Relaxed structures from a DFT study of these cases:
- Ge in place of one Co atom 0.7 Å below the Si-terminated CoSi2(111) surface
- Ge in place of one Co atom 3.8 Å below the Si-terminated CoSi2(111) surface

They can include metastable forms, forms that only their symmetry keeps from distorting, and reference structures, such as a clean host or a free molecule. Many lattices were held, and may come from another functional. Learned potentials proposed many of the starting structures, and made any amorphous part.

A slab (15 Co, 1 Ge and 32 Si atoms), relaxed in rev-vdW-DF2 with the first 12 atoms held:
48
Lattice="7.5604 0 0 -3.7802 6.5475 0 0 0 24.3" pbc="T T F"
Si 0 2.183 5.5
Si 3.78 2.183 5.5
Si -1.89 5.456 5.5
Si 1.89 5.456 5.5
Co 1.89 1.091 6.272
Co 5.67 1.091 6.272
Co 0 4.365 6.272
Co 3.78 4.365 6.272
Si 0 0 7.043
Si 3.78 0 7.043
Si -1.89 3.274 7.043
Si 1.89 3.274 7.043
Si 5.67 1.091 8.543
Si 1.89 1.096 8.559
Si 0.004 4.363 8.559
Si 3.776 4.363 8.559
Co 3.782 0.001 9.359
Co 7.558 0.001 9.359
Co 1.89 3.274 9.412
Co 5.67 3.271 9.359
Si -1.89 5.456 10.146
Si -0.007 2.178 10.182
Si 3.787 2.178 10.181
Si 1.89 5.465 10.182
Si -1.89 3.277 11.654
Si 1.89 3.273 11.723
Si -3.778 6.546 11.654
Si -0.003 6.546 11.654
Co -0.022 2.17 12.521
Co 3.802 2.17 12.521
Co -1.89 5.456 12.467
Co 1.89 5.481 12.521
Si 1.89 1.092 13.235
Si 5.67 1.091 13.195
Si 0 4.365 13.235
Si 3.78 4.364 13.235
Si -1.89 5.456 14.702
Si 0.026 2.198 14.796
Si 3.754 2.198 14.795
Si 1.89 5.426 14.795
Co 1.89 1.094 15.581
Co 0.002 4.364 15.581
Co 3.777 4.364 15.581
Si 1.89 3.274 16.17
Ge 5.67 1.092 16.379
Si -1.891 3.517 16.389
Si -3.57 6.426 16.389
Si -0.21 6.426 16.389

A slab (15 Co, 1 Ge and 32 Si atoms), relaxed in rev-vdW-DF2 with the first 12 atoms held:
48
Lattice="7.5604 0 0 -3.7802 6.5475 0 0 0 24.3" pbc="T T F"
Si 0 2.183 5.5
Si 3.78 2.183 5.5
Si -1.89 5.456 5.5
Si 1.89 5.456 5.5
Co 1.89 1.091 6.272
Co 5.67 1.091 6.272
Co 0 4.365 6.272
Co 3.78 4.365 6.272
Si 0 0 7.043
Si 3.78 0 7.043
Si -1.89 3.274 7.043
Si 1.89 3.274 7.043
Si 5.67 1.1 8.545
Si -0.007 4.361 8.545
Si 3.787 4.361 8.545
Si 1.89 1.091 8.559
Co -1.891 3.274 9.381
Co 1.89 3.28 9.389
Co 0.004 6.545 9.389
Co 3.775 6.545 9.389
Si 1.89 5.457 10.029
Si -0.016 2.192 10.162
Si 3.796 2.192 10.162
Si -1.89 5.438 10.163
Si 0.139 0.082 11.653
Si 3.639 0.081 11.653
Si 1.889 3.112 11.653
Si -1.891 3.274 11.673
Co -0.003 2.184 12.523
Co 3.781 2.184 12.523
Co -1.891 5.456 12.523
Ge 1.889 5.456 12.589
Si 1.889 1.092 13.387
Si 5.669 1.278 13.427
Si -0.163 4.273 13.427
Si 3.942 4.272 13.426
Si 0.018 2.172 14.914
Si 3.758 2.171 14.914
Si -1.892 5.481 14.914
Si 1.888 5.457 15.178
Co 1.888 1.092 15.68
Co 5.668 1.104 15.678
Co -0.012 4.36 15.678
Co 3.789 4.36 15.677
Si 0.022 0.014 16.403
Si 3.755 0.015 16.403
Si 1.888 3.247 16.403
Si 5.668 3.275 16.386
